Relaxed surfaces of TiO2 (I41/amd)

Miller indices refer to the conventional cell with roughly a = 3.8 Å, c = 9.6 Å. A slab's termination, or an adsorbate's site, needn't be the most stable one. Unless it was free, the lattice is the bulk crystal's, which may come from another functional.

A (118) slab (40 O and 20 Ti atoms), relaxed in r2SCAN:
60
Lattice="5.3424 0 0 2.6712 11.7102 0 0 0 25.4307" pbc="T T F"
O 4.883 3.145 7.385
O 0.159 0.223 7.644
O 7.101 7.885 7.892
Ti 4.329 1.542 7.995
O 1.368 4.976 8.157
O 2.655 0.875 8.425
Ti 2.49 6.319 8.45
O 5.3 9.786 8.685
Ti 4.039 11.113 8.782
O 4.132 5.504 8.862
Ti 5.379 4.041 8.959
Ti 6.552 8.729 9.451
O 2.669 9.989 9.55
O 4.322 2.343 9.653
O 1.504 3.023 10.005
O 2.438 6.962 10.125
Ti 2.653 1.609 10.363
O 1.301 0.194 10.457
O 5.196 7.642 10.5
O 5.358 4.776 10.898
Ti 4.078 6.174 10.862
O 3.92 0.36 11.284
Ti 2.586 10.722 11.384
O 6.663 9.363 11.464
O 2.769 4.972 11.791
Ti 1.316 3.762 11.871
O 2.576 2.275 12.141
O 3.986 9.703 12.245
Ti 5.352 8.366 12.385
O 4.104 6.892 12.634
O 5.245 2.675 12.797
Ti 3.997 1.201 13.045
O 2.692 11.574 13.185
O 6.773 7.292 13.29
O 1.238 4.595 13.639
Ti 2.691 5.805 13.56
O 2.686 0.204 13.966
Ti 4.092 10.556 14.046
O 5.429 9.207 14.147
O 3.991 4.792 14.533
Ti 5.271 3.393 14.569
O 4.153 1.925 14.93
O 2.706 9.373 14.973
Ti 6.696 7.958 15.067
O 1.569 2.605 15.306
O 2.503 6.544 15.425
O 5.028 7.224 15.778
O 4.009 11.289 15.881
Ti 2.798 0.838 15.98
Ti 3.97 5.526 16.472
O 5.217 4.063 16.569
Ti 2.639 10.164 16.649
O 6.72 11.492 16.746
Ti 1.517 3.248 16.98
O 6.694 8.692 17.006
O 2.639 4.591 17.274
Ti 5.02 8.025 17.435
O 2.248 1.682 17.539
O 3.848 9.344 17.786
O 4.466 6.422 18.046

A (118) slab (40 O and 20 Ti atoms), relaxed in r2SCAN:
60
Lattice="5.3424 0 0 2.6712 11.7102 0 0 0 26.5238" pbc="T T F"
O 4.2 1.251 7.527
O 6.347 10.054 7.674
Ti 7.503 11.362 8.053
O 3.863 10.747 8.47
O 3.875 7.916 8.706
Ti 5.127 9.23 8.833
O 5.115 3.589 8.925
Ti 4.095 2.117 9.219
O 6.566 8.234 9.638
O 4.99 0.569 9.734
O 1.511 5.517 9.734
Ti 2.689 6.932 9.813
O 2.412 1.381 9.947
Ti 4.027 11.58 10.411
Ti 5.522 4.512 10.479
O 4.119 5.855 10.55
O 5.336 10.19 10.465
O 4.095 2.945 11.044
O 2.736 10.336 11.293
Ti 6.7 9.039 11.426
O 2.668 7.631 11.544
O 1.393 3.426 11.619
Ti 2.728 2.105 11.884
O 1.389 0.569 12.129
O 5.314 8.033 12.281
Ti 4.118 6.524 12.428
O 5.414 5.248 12.536
O 4.031 0.886 12.844
Ti 2.667 11.22 13.068
O 6.622 9.877 13.215
O 2.727 5.517 13.309
Ti 1.34 4.174 13.456
O 2.647 2.798 13.68
O 3.936 10.146 13.988
Ti 5.231 8.87 14.096
O 4.035 7.361 14.243
O 5.289 3.115 14.395
Ti 3.95 1.579 14.64
O 5.285 0.258 14.905
O 6.681 7.763 14.98
Ti 2.649 6.355 15.097
O 1.271 5.058 15.231
O 2.583 0.739 15.48
O 5.23 9.539 15.974
Ti 3.827 10.882 16.045
Ti 5.322 3.814 16.113
O 4.013 5.204 16.059
O 4.266 2.303 16.577
Ti 6.66 8.462 16.711
O 1.688 3.115 16.79
O 2.496 9.878 16.789
O 2.783 7.16 16.885
Ti 2.583 1.567 17.305
O 1.563 0.095 17.599
Ti 4.222 6.164 17.691
O 5.474 7.478 17.817
O 5.487 4.647 18.053
Ti 1.846 4.032 18.471
O 3.002 5.34 18.85
O 2.478 2.433 18.997
